Relaxed crystal structures

Cu3ZnAsO8 (R3m), relaxed in r2SCAN:
{"group": "R3m", "cell": {"a": 5.822, "c": 14.211}, "sites": [["As", "3a", 0, 0, 0], ["Zn", "3a", 0, 0, 0.3704], ["Cu", "9b", 0.8304, 0.1696, 0.1699], ["O", "3a", 0, 0, 0.2371], ["O", "3a", 0, 0, 0.7673], ["O", "9b", 0.1462, 0.8538, 0.0808], ["O", "9b", 0.8551, 0.1449, 0.9216]]}

Cu3ZnAsO8 (R-3m), relaxed in r2SCAN:
{"group": "R-3m", "cell": {"a": 5.829, "c": 13.655}, "sites": [["As", "3a", 0, 0, 0], ["Zn", "3b", 0, 0, 0.5], ["Cu", "9d", 0.5, 0, 0.5], ["O", "6c", 0, 0, 0.2398], ["O", "18h", 0.1484, 0.8516, 0.0821]]}

Cu3ZnAsO8 (R-3m), relaxed in r2SCAN:
{"group": "R-3m", "cell": {"a": 5.741, "c": 14.226}, "sites": [["Zn", "3a", 0, 0, 0], ["As", "3b", 0, 0, 0.5], ["Cu", "9d", 0.5, 0, 0.5], ["O", "6c", 0, 0, 0.2358], ["O", "18h", 0.1745, 0.8255, 0.095]]}

Cu3ZnAsO8 (R3m), relaxed in r2SCAN:
{"group": "R3m", "cell": {"a": 5.9, "c": 13.514}, "sites": [["As", "3a", 0, 0, 0.384], ["Zn", "3a", 0, 0, 0.6136], ["Cu", "9b", 0.8266, 0.1734, 0.1698], ["O", "3a", 0, 0, 0.2523], ["O", "3a", 0, 0, 0.7591], ["O", "9b", 0.174, 0.826, 0.0871], ["O", "9b", 0.8469, 0.1531, 0.9133]]}

Cu4AsO8 (R3m), relaxed in r2SCAN:
{"group": "R3m", "cell": {"a": 5.87, "c": 13.954}, "sites": [["As", "3a", 0, 0, 0], ["Cu", "3a", 0, 0, 0.3713], ["Cu", "9b", 0.8303, 0.1697, 0.1697], ["O", "3a", 0, 0, 0.2398], ["O", "3a", 0, 0, 0.765], ["O", "9b", 0.1453, 0.8547, 0.0813], ["O", "9b", 0.8559, 0.1441, 0.9213]]}
